Relaxed structures from a DFT study of gaseous LiCp; name: (cyclopentadienyl)lithium

They can include metastable forms and fragments. An ion may have rearranged or come apart. Learned potentials proposed many of the starting structures.

The neutral form of LiCp (5 C, 5 H and 1 Li atoms, singlet), relaxed in ωB97X-D3(BJ):
11
pbc="F F F"
Li -1.47 0.451 0.253
C 0.51 0.669 0.874
C 0.39 1.04 -0.487
C -0.08 -0.084 -1.207
C -0.249 -1.15 -0.292
C 0.116 -0.685 0.994
H 0.864 1.301 1.677
H 0.636 2.007 -0.906
H -0.255 -0.128 -2.274
H -0.578 -2.152 -0.536
H 0.116 -1.269 1.904

The cation of LiCp (5 C, 5 H and 1 Li atoms, charge +1, doublet), relaxed in ωB97X-D3(BJ):
11
pbc="F F F"
Li -1.672 0.513 0.313
C 0.531 0.701 0.842
C 0.387 1.071 -0.466
C -0.06 -0.097 -1.199
C -0.267 -1.172 -0.276
C 0.126 -0.723 0.966
H 0.911 1.308 1.653
H 0.636 2.028 -0.904
H -0.184 -0.154 -2.274
H -0.58 -2.173 -0.534
H 0.173 -1.303 1.879
